Relaxed structures from a DFT study of these cases:
- a 2-atom Co cluster on bare ZrN(100)
- a single Co adatom on bare ZrN(100)
- a 3-atom Co cluster on bare ZrN(100)
- a 4-atom Co cluster on bare ZrN(100)
- a 5-atom Co cluster on bare ZrN(100)
- a 6-atom Co cluster on bare ZrN(100)

They can include metastable forms and reference structures, such as a clean host or a free molecule. Learned potentials proposed many of the starting structures, and made any amorphous part.

A slab (Co5N52Zr52, net moment 8.1 μB), relaxed in r2SCAN+rVV10 with the first 52 atoms held:
109
Lattice="11.6696 0 0 0 11.6696 0 0 0 25.4" pbc="T T F"
N 0 0 2
Zr 2.244 0.449 2
N 4.488 0.898 2
Zr 6.732 1.346 2
N 8.977 1.795 2
Zr 11.221 2.244 2
N 1.795 2.693 2
Zr 4.04 3.142 2
N 6.284 3.591 2
Zr 8.528 4.04 2
N 10.772 4.488 2
Zr 1.346 4.937 2
N 3.591 5.386 2
Zr 5.835 5.835 2
N 8.079 6.284 2
Zr 10.323 6.732 2
N 0.898 7.181 2
Zr 3.142 7.63 2
N 5.386 8.079 2
Zr 7.63 8.528 2
N 9.874 8.977 2
Zr 0.449 9.425 2
N 2.693 9.874 2
Zr 4.937 10.323 2
N 7.181 10.772 2
Zr 9.425 11.221 2
Zr 0 0 4.289
N 2.244 0.449 4.289
Zr 4.488 0.898 4.289
N 6.732 1.346 4.289
Zr 8.977 1.795 4.289
N 11.221 2.244 4.289
Zr 1.795 2.693 4.289
N 4.04 3.142 4.289
Zr 6.284 3.591 4.289
N 8.528 4.04 4.289
Zr 10.772 4.488 4.289
N 1.346 4.937 4.289
Zr 3.591 5.386 4.289
N 5.835 5.835 4.289
Zr 8.079 6.284 4.289
N 10.323 6.732 4.289
Zr 0.898 7.181 4.289
N 3.142 7.63 4.289
Zr 5.386 8.079 4.289
N 7.63 8.528 4.289
Zr 9.874 8.977 4.289
N 0.449 9.425 4.289
Zr 2.693 9.874 4.289
N 4.937 10.323 4.289
Zr 7.181 10.772 4.289
N 9.425 11.221 4.289
Zr 2.246 0.446 6.572
Zr 6.732 1.345 6.571
N 8.971 1.796 6.615
Zr 11.221 2.244 6.579
N 1.801 2.692 6.615
Zr 4.04 3.144 6.571
Zr 8.526 4.042 6.572
N 10.773 4.494 6.615
Zr 1.349 4.939 6.572
Zr 5.838 5.822 6.584
Zr 10.321 6.733 6.571
Zr 3.129 7.627 6.584
N 5.386 8.079 6.565
Zr 7.643 8.53 6.584
Zr 0.451 9.425 6.571
Zr 4.934 10.336 6.583
Zr 9.422 11.219 6.572
N -0.001 11.664 6.615
N 4.488 0.901 6.66
N 6.284 3.587 6.66
N 3.59 5.38 6.655
N 8.084 6.283 6.655
N 0.894 7.181 6.66
N 9.877 8.977 6.66
N 2.688 9.875 6.655
N 7.182 10.777 6.655
Zr 11.66 0.016 8.776
Zr 8.993 1.804 8.776
Zr 1.779 2.684 8.776
Zr 10.781 4.472 8.776
N 5.843 5.799 8.751
N 3.106 7.622 8.751
Zr 5.386 8.079 8.781
N 7.666 8.536 8.751
N 4.929 10.359 8.751
N 2.231 0.453 8.887
Zr 4.479 0.911 8.854
N 6.742 1.358 8.89
N 11.221 2.244 8.927
N 4.03 3.13 8.89
Zr 6.293 3.577 8.853
N 8.541 4.035 8.887
N 1.342 4.924 8.887
Zr 3.574 5.361 8.914
Zr 8.104 6.267 8.914
N 10.335 6.723 8.89
Zr 0.884 7.172 8.853
Zr 9.888 8.986 8.853
N 0.437 9.435 8.89
Zr 2.668 9.891 8.914
Zr 7.198 10.797 8.914
N 9.43 11.234 8.887
Co 5.751 6.272 10.612
Co 3.578 7.713 10.612
Co 7.194 8.444 10.612
Co 5.021 9.887 10.612
Co 5.386 8.08 11.946

A slab (Co5N52Zr52, net moment 6.9 μB), relaxed in r2SCAN+rVV10 with the first 52 atoms held:
109
Lattice="11.6696 0 0 0 11.6696 0 0 0 25.4" pbc="T T F"
N 0 0 2
Zr 2.244 0.449 2
N 4.488 0.898 2
Zr 6.732 1.346 2
N 8.977 1.795 2
Zr 11.221 2.244 2
N 1.795 2.693 2
Zr 4.04 3.142 2
N 6.284 3.591 2
Zr 8.528 4.04 2
N 10.772 4.488 2
Zr 1.346 4.937 2
N 3.591 5.386 2
Zr 5.835 5.835 2
N 8.079 6.284 2
Zr 10.323 6.732 2
N 0.898 7.181 2
Zr 3.142 7.63 2
N 5.386 8.079 2
Zr 7.63 8.528 2
N 9.874 8.977 2
Zr 0.449 9.425 2
N 2.693 9.874 2
Zr 4.937 10.323 2
N 7.181 10.772 2
Zr 9.425 11.221 2
Zr 0 0 4.289
N 2.244 0.449 4.289
Zr 4.488 0.898 4.289
N 6.732 1.346 4.289
Zr 8.977 1.795 4.289
N 11.221 2.244 4.289
Zr 1.795 2.693 4.289
N 4.04 3.142 4.289
Zr 6.284 3.591 4.289
N 8.528 4.04 4.289
Zr 10.772 4.488 4.289
N 1.346 4.937 4.289
Zr 3.591 5.386 4.289
N 5.835 5.835 4.289
Zr 8.079 6.284 4.289
N 10.323 6.732 4.289
Zr 0.898 7.181 4.289
N 3.142 7.63 4.289
Zr 5.386 8.079 4.289
N 7.63 8.528 4.289
Zr 9.874 8.977 4.289
N 0.449 9.425 4.289
Zr 2.693 9.874 4.289
N 4.937 10.323 4.289
Zr 7.181 10.772 4.289
N 9.425 11.221 4.289
Zr 4.043 3.143 6.543
N 11.659 -0.001 6.614
Zr 2.237 0.437 6.595
N 4.489 0.898 6.647
Zr 6.732 1.343 6.565
N 8.978 1.796 6.644
Zr 11.232 2.253 6.603
N 1.812 2.693 6.606
N 6.289 3.59 6.612
Zr 8.541 4.04 6.565
Zr 1.339 4.942 6.62
Zr 5.832 5.837 6.574
N 8.086 6.279 6.607
Zr 10.336 6.724 6.571
Zr 3.127 7.638 6.571
N 5.375 8.079 6.609
Zr 7.63 8.525 6.584
N 9.878 8.974 6.625
Zr 0.456 9.425 6.621
Zr 4.926 10.32 6.564
N 7.176 10.771 6.607
Zr 9.421 11.224 6.553
N 10.772 4.49 6.655
N 3.587 5.39 6.651
N 0.896 7.183 6.679
N 2.693 9.87 6.654
N 2.291 0.46 8.751
Zr 4.546 0.9 8.847
Zr 8.919 1.794 8.836
N 11.157 2.228 8.772
N 4.101 3.143 8.812
Zr 6.29 3.602 8.774
N 1.354 4.972 8.816
Zr 3.638 5.401 8.848
Zr 8.055 6.29 8.775
Zr 5.413 8.073 8.778
Zr 9.808 8.953 8.796
Zr 7.177 10.759 8.775
N 6.731 1.348 8.934
Zr 1.923 2.692 8.881
N 8.521 4.05 8.886
Zr 10.729 4.49 8.919
N 5.837 5.832 8.937
N 10.297 6.731 8.868
Zr 0.896 7.187 8.918
N 3.165 7.624 8.858
N 0.4 9.399 8.882
Zr 2.749 9.874 8.927
N 4.94 10.314 8.894
N 9.392 11.218 8.865
Zr 11.57 11.668 8.876
N 7.619 8.526 8.951
Co 1.806 0.472 10.599
Co 0.032 2.277 10.589
Co 1.19 4.46 10.623
Co 0.851 9.971 10.656
Co 1.938 2.531 11.734

A slab (Co5N52Zr52, net moment 7.7 μB), relaxed in r2SCAN+rVV10 with the first 52 atoms held:
109
Lattice="11.6696 0 0 0 11.6696 0 0 0 25.4" pbc="T T F"
N 0 0 2
Zr 2.244 0.449 2
N 4.488 0.898 2
Zr 6.732 1.346 2
N 8.977 1.795 2
Zr 11.221 2.244 2
N 1.795 2.693 2
Zr 4.04 3.142 2
N 6.284 3.591 2
Zr 8.528 4.04 2
N 10.772 4.488 2
Zr 1.346 4.937 2
N 3.591 5.386 2
Zr 5.835 5.835 2
N 8.079 6.284 2
Zr 10.323 6.732 2
N 0.898 7.181 2
Zr 3.142 7.63 2
N 5.386 8.079 2
Zr 7.63 8.528 2
N 9.874 8.977 2
Zr 0.449 9.425 2
N 2.693 9.874 2
Zr 4.937 10.323 2
N 7.181 10.772 2
Zr 9.425 11.221 2
Zr 0 0 4.289
N 2.244 0.449 4.289
Zr 4.488 0.898 4.289
N 6.732 1.346 4.289
Zr 8.977 1.795 4.289
N 11.221 2.244 4.289
Zr 1.795 2.693 4.289
N 4.04 3.142 4.289
Zr 6.284 3.591 4.289
N 8.528 4.04 4.289
Zr 10.772 4.488 4.289
N 1.346 4.937 4.289
Zr 3.591 5.386 4.289
N 5.835 5.835 4.289
Zr 8.079 6.284 4.289
N 10.323 6.732 4.289
Zr 0.898 7.181 4.289
N 3.142 7.63 4.289
Zr 5.386 8.079 4.289
N 7.63 8.528 4.289
Zr 9.874 8.977 4.289
N 0.449 9.425 4.289
Zr 2.693 9.874 4.289
N 4.937 10.323 4.289
Zr 7.181 10.772 4.289
N 9.425 11.221 4.289
Zr 2.247 0.444 6.571
Zr 6.731 1.344 6.569
N 8.971 1.797 6.615
Zr 11.221 2.244 6.586
N 1.801 2.691 6.616
Zr 4.041 3.144 6.569
Zr 8.525 4.045 6.571
N 10.774 4.494 6.615
Zr 1.352 4.94 6.571
Zr 5.837 5.822 6.58
Zr 10.321 6.734 6.569
Zr 3.129 7.628 6.58
N 5.386 8.079 6.57
Zr 7.643 8.53 6.58
Zr 0.451 9.424 6.569
Zr 4.935 10.336 6.58
Zr 9.42 11.218 6.571
N 11.668 11.664 6.615
N 4.487 0.903 6.667
N 6.285 3.585 6.667
N 3.589 5.381 6.662
N 8.084 6.282 6.662
N 0.892 7.18 6.667
N 9.88 8.977 6.667
N 2.688 9.876 6.662
N 7.183 10.777 6.662
N 5.843 5.802 8.742
N 3.109 7.622 8.742
N 7.663 8.536 8.742
N 4.929 10.356 8.742
Zr 11.66 0.02 8.78
Zr 8.996 1.805 8.78
Zr 1.775 2.684 8.78
Zr 10.781 4.469 8.78
Zr 5.386 8.079 8.788
N 2.234 0.452 8.891
Zr 4.477 0.907 8.867
N 6.74 1.359 8.89
N 11.221 2.244 8.946
N 4.032 3.129 8.89
Zr 6.295 3.581 8.867
N 8.538 4.037 8.891
N 1.344 4.927 8.891
Zr 3.576 5.362 8.927
Zr 8.103 6.269 8.927
N 10.336 6.725 8.89
Zr 0.888 7.17 8.868
Zr 9.884 8.988 8.867
N 0.436 9.432 8.89
Zr 2.669 9.889 8.927
Zr 7.196 10.796 8.927
N 9.428 11.231 8.891
Co 5.75 6.265 10.605
Co 3.572 7.713 10.605
Co 7.2 8.444 10.605
Co 5.022 9.894 10.606
Co 5.386 8.079 11.935

A slab (Co5N52Zr52, net moment 5.7 μB), relaxed in RPBE with the first 52 atoms held:
109
Lattice="11.6696 0 0 0 11.6696 0 0 0 25.4" pbc="T T F"
N 0 0 2
Zr 2.244 0.449 2
N 4.488 0.898 2
Zr 6.732 1.346 2
N 8.977 1.795 2
Zr 11.221 2.244 2
N 1.795 2.693 2
Zr 4.04 3.142 2
N 6.284 3.591 2
Zr 8.528 4.04 2
N 10.772 4.488 2
Zr 1.346 4.937 2
N 3.591 5.386 2
Zr 5.835 5.835 2
N 8.079 6.284 2
Zr 10.323 6.732 2
N 0.898 7.181 2
Zr 3.142 7.63 2
N 5.386 8.079 2
Zr 7.63 8.528 2
N 9.874 8.977 2
Zr 0.449 9.425 2
N 2.693 9.874 2
Zr 4.937 10.323 2
N 7.181 10.772 2
Zr 9.425 11.221 2
Zr 0 0 4.289
N 2.244 0.449 4.289
Zr 4.488 0.898 4.289
N 6.732 1.346 4.289
Zr 8.977 1.795 4.289
N 11.221 2.244 4.289
Zr 1.795 2.693 4.289
N 4.04 3.142 4.289
Zr 6.284 3.591 4.289
N 8.528 4.04 4.289
Zr 10.772 4.488 4.289
N 1.346 4.937 4.289
Zr 3.591 5.386 4.289
N 5.835 5.835 4.289
Zr 8.079 6.284 4.289
N 10.323 6.732 4.289
Zr 0.898 7.181 4.289
N 3.142 7.63 4.289
Zr 5.386 8.079 4.289
N 7.63 8.528 4.289
Zr 9.874 8.977 4.289
N 0.449 9.425 4.289
Zr 2.693 9.874 4.289
N 4.937 10.323 4.289
Zr 7.181 10.772 4.289
N 9.425 11.221 4.289
Zr 2.234 0.44 6.636
Zr 6.733 1.345 6.605
Zr 11.23 2.251 6.645
N 1.807 2.694 6.644
Zr 4.04 3.144 6.582
N 6.286 3.591 6.635
Zr 8.536 4.042 6.602
Zr 5.834 5.838 6.613
N 8.084 6.281 6.631
Zr 10.33 6.726 6.609
Zr 3.134 7.639 6.609
N 5.379 8.081 6.634
Zr 7.628 8.525 6.62
Zr 4.928 10.32 6.602
N 7.178 10.771 6.634
Zr 9.423 11.221 6.59
N 4.487 0.898 6.668
N 8.978 1.797 6.664
N 10.773 4.491 6.684
Zr 1.343 4.937 6.655
N 3.589 5.39 6.681
N 0.898 7.182 6.707
N 9.877 8.974 6.655
Zr 0.456 9.428 6.657
N 2.693 9.871 6.687
N 11.661 11.668 6.652
N 2.293 0.465 8.838
N 11.16 2.23 8.844
Zr 6.292 3.602 8.825
Zr 8.054 6.288 8.829
Zr 5.411 8.075 8.832
Zr 7.176 10.762 8.828
Zr 4.55 0.901 8.88
Zr 8.911 1.791 8.878
N 4.094 3.144 8.893
N 1.364 4.982 8.865
Zr 3.639 5.403 8.9
N 3.165 7.63 8.94
Zr 9.814 8.954 8.856
N 0.405 9.389 8.939
N 9.386 11.217 8.94
Zr 11.572 11.661 8.938
N 6.729 1.347 9.02
Zr 1.903 2.699 8.955
N 8.522 4.051 8.974
Zr 10.719 4.497 8.961
N 5.836 5.835 9.017
N 10.3 6.73 8.957
Zr 0.896 7.182 8.953
N 7.62 8.528 9.022
Zr 2.746 9.87 8.981
N 4.941 10.314 8.976
Co 1.791 0.48 10.702
Co 11.654 2.29 10.67
Co 1.211 4.465 10.66
Co 0.829 9.964 10.709
Co 1.846 2.549 11.876

A slab (Co5N52Zr52, net moment 6.3 μB), relaxed in RPBE with the first 52 atoms held:
109
Lattice="11.6696 0 0 0 11.6696 0 0 0 25.4" pbc="T T F"
N 0 0 2
Zr 2.244 0.449 2
N 4.488 0.898 2
Zr 6.732 1.346 2
N 8.977 1.795 2
Zr 11.221 2.244 2
N 1.795 2.693 2
Zr 4.04 3.142 2
N 6.284 3.591 2
Zr 8.528 4.04 2
N 10.772 4.488 2
Zr 1.346 4.937 2
N 3.591 5.386 2
Zr 5.835 5.835 2
N 8.079 6.284 2
Zr 10.323 6.732 2
N 0.898 7.181 2
Zr 3.142 7.63 2
N 5.386 8.079 2
Zr 7.63 8.528 2
N 9.874 8.977 2
Zr 0.449 9.425 2
N 2.693 9.874 2
Zr 4.937 10.323 2
N 7.181 10.772 2
Zr 9.425 11.221 2
Zr 0 0 4.289
N 2.244 0.449 4.289
Zr 4.488 0.898 4.289
N 6.732 1.346 4.289
Zr 8.977 1.795 4.289
N 11.221 2.244 4.289
Zr 1.795 2.693 4.289
N 4.04 3.142 4.289
Zr 6.284 3.591 4.289
N 8.528 4.04 4.289
Zr 10.772 4.488 4.289
N 1.346 4.937 4.289
Zr 3.591 5.386 4.289
N 5.835 5.835 4.289
Zr 8.079 6.284 4.289
N 10.323 6.732 4.289
Zr 0.898 7.181 4.289
N 3.142 7.63 4.289
Zr 5.386 8.079 4.289
N 7.63 8.528 4.289
Zr 9.874 8.977 4.289
N 0.449 9.425 4.289
Zr 2.693 9.874 4.289
N 4.937 10.323 4.289
Zr 7.181 10.772 4.289
N 9.425 11.221 4.289
Zr 2.244 0.446 6.61
Zr 6.733 1.344 6.607
N 8.973 1.796 6.64
Zr 11.221 2.244 6.626
N 1.799 2.692 6.64
Zr 4.039 3.144 6.606
Zr 8.528 4.042 6.61
N 10.773 4.492 6.64
Zr 1.349 4.937 6.61
Zr 5.837 5.824 6.627
Zr 10.321 6.732 6.607
Zr 3.131 7.628 6.627
N 5.386 8.079 6.598
Zr 7.641 8.53 6.627
Zr 0.451 9.426 6.606
Zr 4.935 10.334 6.627
Zr 9.423 11.221 6.61
N 11.668 11.666 6.64
N 4.487 0.902 6.686
N 6.285 3.586 6.686
N 3.59 5.383 6.684
N 8.082 6.283 6.684
N 0.893 7.18 6.686
N 9.879 8.977 6.686
N 2.69 9.875 6.684
N 7.182 10.775 6.684
Zr 11.659 0.021 8.835
Zr 8.997 1.806 8.835
Zr 1.775 2.683 8.835
Zr 10.782 4.468 8.835
N 5.844 5.792 8.826
N 3.099 7.621 8.825
Zr 5.386 8.079 8.849
N 7.673 8.537 8.825
N 4.928 10.367 8.825
Zr 4.475 0.915 8.905
Zr 6.297 3.573 8.905
Zr 0.88 7.168 8.905
Zr 9.892 8.99 8.905
N 2.233 0.454 8.981
N 6.739 1.356 8.979
N 11.221 2.244 9.021
N 4.033 3.132 8.979
N 8.538 4.034 8.981
N 1.341 4.926 8.981
Zr 3.568 5.349 8.969
Zr 8.116 6.261 8.969
N 10.333 6.726 8.979
N 0.439 9.432 8.979
Zr 2.656 9.897 8.969
Zr 7.204 10.809 8.969
N 9.431 11.232 8.981
Co 5.746 6.291 10.682
Co 3.598 7.718 10.682
Co 7.174 8.44 10.682
Co 5.026 9.867 10.682
Co 5.386 8.079 12.109

A slab (Co6N52Zr52, net moment 9.3 μB), relaxed in r2SCAN+rVV10 with the first 52 atoms held:
110
Lattice="11.6696 0 0 0 11.6696 0 0 0 25.4" pbc="T T F"
N 0 0 2
Zr 2.244 0.449 2
N 4.488 0.898 2
Zr 6.732 1.346 2
N 8.977 1.795 2
Zr 11.221 2.244 2
N 1.795 2.693 2
Zr 4.04 3.142 2
N 6.284 3.591 2
Zr 8.528 4.04 2
N 10.772 4.488 2
Zr 1.346 4.937 2
N 3.591 5.386 2
Zr 5.835 5.835 2
N 8.079 6.284 2
Zr 10.323 6.732 2
N 0.898 7.181 2
Zr 3.142 7.63 2
N 5.386 8.079 2
Zr 7.63 8.528 2
N 9.874 8.977 2
Zr 0.449 9.425 2
N 2.693 9.874 2
Zr 4.937 10.323 2
N 7.181 10.772 2
Zr 9.425 11.221 2
Zr 0 0 4.289
N 2.244 0.449 4.289
Zr 4.488 0.898 4.289
N 6.732 1.346 4.289
Zr 8.977 1.795 4.289
N 11.221 2.244 4.289
Zr 1.795 2.693 4.289
N 4.04 3.142 4.289
Zr 6.284 3.591 4.289
N 8.528 4.04 4.289
Zr 10.772 4.488 4.289
N 1.346 4.937 4.289
Zr 3.591 5.386 4.289
N 5.835 5.835 4.289
Zr 8.079 6.284 4.289
N 10.323 6.732 4.289
Zr 0.898 7.181 4.289
N 3.142 7.63 4.289
Zr 5.386 8.079 4.289
N 7.63 8.528 4.289
Zr 9.874 8.977 4.289
N 0.449 9.425 4.289
Zr 2.693 9.874 4.289
N 4.937 10.323 4.289
Zr 7.181 10.772 4.289
N 9.425 11.221 4.289
N 9.877 8.979 6.532
N -0.001 0.003 6.647
Zr 2.241 0.444 6.566
N 4.489 0.891 6.612
Zr 6.737 1.344 6.578
N 8.979 1.801 6.631
Zr 11.221 2.237 6.569
N 1.794 2.69 6.613
Zr 4.044 3.146 6.579
N 6.286 3.595 6.61
Zr 8.524 4.045 6.576
N 10.773 4.487 6.644
Zr 1.347 4.934 6.557
N 3.591 5.393 6.633
Zr 5.836 5.843 6.577
Zr 10.318 6.724 6.577
N 0.9 7.172 6.614
Zr 3.142 7.636 6.619
Zr 7.613 8.524 6.608
Zr 0.472 9.433 6.571
N 2.702 9.877 6.645
Zr 4.938 10.316 6.578
Zr 9.426 11.234 6.587
N 8.075 6.283 6.653
N 5.378 8.079 6.676
N 7.178 10.771 6.652
Zr 9.902 8.995 8.734
N 0.463 9.448 8.718
Zr 4.492 0.924 8.776
Zr 8.965 1.828 8.8
Zr 1.807 2.696 8.774
Zr 6.275 3.58 8.778
Zr 10.779 4.46 8.826
N 1.349 4.903 8.847
Zr 3.599 5.333 8.809
N 10.326 6.69 8.788
N 7.581 8.521 8.833
Zr 0.017 0.04 8.901
N 2.249 0.463 8.889
N 6.732 1.353 8.917
N 11.227 2.251 8.905
N 4.039 3.141 8.931
N 8.519 4.039 8.906
N 5.832 5.822 8.882
Zr 8.073 6.251 8.916
Zr 0.896 7.107 8.896
N 3.151 7.605 8.854
Zr 5.366 8.077 8.898
Zr 2.694 9.933 8.906
N 4.942 10.356 8.865
Zr 7.161 10.808 8.884
N 9.426 11.267 8.863
Co 10.284 7.354 10.637
Co 2.607 7.971 10.641
Co 8.217 8.533 10.622
Co 0.236 9.271 10.639
Co 9.73 10.518 10.69
Co 0.636 7.372 11.784

A slab (Co6N52Zr52, net moment 10.9 μB), relaxed in r2SCAN+rVV10 with the first 52 atoms held:
110
Lattice="11.6696 0 0 0 11.6696 0 0 0 25.4" pbc="T T F"
N 0 0 2
Zr 2.244 0.449 2
N 4.488 0.898 2
Zr 6.732 1.346 2
N 8.977 1.795 2
Zr 11.221 2.244 2
N 1.795 2.693 2
Zr 4.04 3.142 2
N 6.284 3.591 2
Zr 8.528 4.04 2
N 10.772 4.488 2
Zr 1.346 4.937 2
N 3.591 5.386 2
Zr 5.835 5.835 2
N 8.079 6.284 2
Zr 10.323 6.732 2
N 0.898 7.181 2
Zr 3.142 7.63 2
N 5.386 8.079 2
Zr 7.63 8.528 2
N 9.874 8.977 2
Zr 0.449 9.425 2
N 2.693 9.874 2
Zr 4.937 10.323 2
N 7.181 10.772 2
Zr 9.425 11.221 2
Zr 0 0 4.289
N 2.244 0.449 4.289
Zr 4.488 0.898 4.289
N 6.732 1.346 4.289
Zr 8.977 1.795 4.289
N 11.221 2.244 4.289
Zr 1.795 2.693 4.289
N 4.04 3.142 4.289
Zr 6.284 3.591 4.289
N 8.528 4.04 4.289
Zr 10.772 4.488 4.289
N 1.346 4.937 4.289
Zr 3.591 5.386 4.289
N 5.835 5.835 4.289
Zr 8.079 6.284 4.289
N 10.323 6.732 4.289
Zr 0.898 7.181 4.289
N 3.142 7.63 4.289
Zr 5.386 8.079 4.289
N 7.63 8.528 4.289
Zr 9.874 8.977 4.289
N 0.449 9.425 4.289
Zr 2.693 9.874 4.289
N 4.937 10.323 4.289
Zr 7.181 10.772 4.289
N 9.425 11.221 4.289
N 4.49 0.898 6.525
N 11.662 0 6.649
Zr 2.232 0.446 6.595
Zr 6.741 1.349 6.586
Zr 11.221 2.247 6.571
Zr 4.041 3.154 6.585
N 6.286 3.596 6.646
Zr 8.518 4.036 6.573
N 10.768 4.483 6.615
Zr 1.349 4.934 6.574
Zr 5.839 5.827 6.57
N 8.075 6.286 6.62
Zr 10.326 6.731 6.579
N 0.905 7.179 6.613
Zr 3.143 7.635 6.572
Zr 7.63 8.537 6.57
N 9.874 8.982 6.616
Zr 0.452 9.424 6.573
Zr 4.944 10.313 6.585
N 7.187 10.771 6.645
Zr 9.414 11.219 6.574
N 8.976 1.795 6.66
N 1.791 2.693 6.654
N 3.595 5.39 6.655
N 5.39 8.075 6.656
N 2.692 9.87 6.654
Zr 4.476 0.895 8.72
N 2.196 0.439 8.814
N 6.76 1.353 8.78
Zr 8.989 1.806 8.848
N 4.039 3.178 8.779
Zr 10.765 4.502 8.777
Zr 3.582 5.403 8.843
Zr 8.098 6.294 8.779
Zr 0.885 7.172 8.778
Zr 5.397 8.063 8.842
Zr 9.888 8.959 8.78
N 4.951 10.291 8.777
Zr 11.647 11.66 8.826
N 11.206 2.252 8.907
Zr 1.763 2.716 8.901
N 8.537 4.051 8.88
N 1.337 4.941 8.897
N 5.842 5.856 8.88
N 10.326 6.731 8.927
N 3.135 7.62 8.898
N 7.647 8.514 8.877
N 0.446 9.413 8.902
Zr 2.672 9.841 8.902
N 9.437 11.214 8.881
Zr 6.304 3.638 8.964
Zr 7.219 10.737 8.964
Co 2.815 0.56 10.633
Co 6.211 1.243 10.633
Co 4.181 2.663 10.625
Co 4.887 10.82 10.627
Co 6.1 3.171 11.772
Co 6.853 11.092 11.773

A slab (Co6N52Zr52, net moment 8.7 μB), relaxed in r2SCAN+rVV10 with the first 52 atoms held:
110
Lattice="11.6696 0 0 0 11.6696 0 0 0 25.4" pbc="T T F"
N 0 0 2
Zr 2.244 0.449 2
N 4.488 0.898 2
Zr 6.732 1.346 2
N 8.977 1.795 2
Zr 11.221 2.244 2
N 1.795 2.693 2
Zr 4.04 3.142 2
N 6.284 3.591 2
Zr 8.528 4.04 2
N 10.772 4.488 2
Zr 1.346 4.937 2
N 3.591 5.386 2
Zr 5.835 5.835 2
N 8.079 6.284 2
Zr 10.323 6.732 2
N 0.898 7.181 2
Zr 3.142 7.63 2
N 5.386 8.079 2
Zr 7.63 8.528 2
N 9.874 8.977 2
Zr 0.449 9.425 2
N 2.693 9.874 2
Zr 4.937 10.323 2
N 7.181 10.772 2
Zr 9.425 11.221 2
Zr 0 0 4.289
N 2.244 0.449 4.289
Zr 4.488 0.898 4.289
N 6.732 1.346 4.289
Zr 8.977 1.795 4.289
N 11.221 2.244 4.289
Zr 1.795 2.693 4.289
N 4.04 3.142 4.289
Zr 6.284 3.591 4.289
N 8.528 4.04 4.289
Zr 10.772 4.488 4.289
N 1.346 4.937 4.289
Zr 3.591 5.386 4.289
N 5.835 5.835 4.289
Zr 8.079 6.284 4.289
N 10.323 6.732 4.289
Zr 0.898 7.181 4.289
N 3.142 7.63 4.289
Zr 5.386 8.079 4.289
N 7.63 8.528 4.289
Zr 9.874 8.977 4.289
N 0.449 9.425 4.289
Zr 2.693 9.874 4.289
N 4.937 10.323 4.289
Zr 7.181 10.772 4.289
N 9.425 11.221 4.289
Zr 11.217 2.244 6.546
Zr 2.25 0.444 6.57
Zr 6.739 1.353 6.605
N 8.988 1.798 6.611
N 1.804 2.695 6.62
Zr 4.063 3.139 6.561
Zr 8.524 4.048 6.591
N 10.775 4.484 6.64
Zr 1.338 4.943 6.563
N 3.593 5.378 6.616
Zr 5.844 5.816 6.556
N 8.069 6.29 6.647
Zr 10.313 6.726 6.626
N 0.883 7.18 6.632
Zr 3.127 7.627 6.581
N 5.385 8.077 6.619
Zr 7.639 8.53 6.567
Zr 0.44 9.419 6.568
N 2.691 9.874 6.612
Zr 4.941 10.338 6.561
N 7.178 10.769 6.646
Zr 9.416 11.213 6.613
N 4.492 0.901 6.66
N 6.283 3.593 6.653
N 9.872 8.975 6.676
N -0.001 11.667 6.654
N 6.706 1.361 8.747
N 8.501 4.022 8.726
N 11.282 2.253 8.805
Zr 1.821 2.689 8.774
Zr 3.577 5.392 8.777
Zr 0.942 7.187 8.823
Zr 5.336 8.077 8.77
Zr 2.69 9.866 8.78
N 9.451 11.191 8.809
Zr 0.037 0.007 8.852
N 2.252 0.445 8.935
Zr 4.462 0.89 8.87
Zr 9.046 1.821 8.898
N 4.04 3.144 8.867
Zr 10.846 4.451 8.915
N 1.371 4.919 8.893
N 5.805 5.848 8.852
Zr 7.994 6.31 8.918
N 10.335 6.761 8.864
N 3.135 7.63 8.948
N 7.579 8.518 8.855
Zr 9.891 8.982 8.906
N 0.45 9.423 8.89
N 4.918 10.306 8.873
Zr 7.136 10.736 8.91
Zr 6.26 3.591 8.995
Co 7.104 1.303 10.577
Co 8.723 4.283 10.607
Co 9.958 6.195 10.636
Co 9.118 11.567 10.636
Co 8.925 2.111 11.618
Co 6.944 3.346 11.692
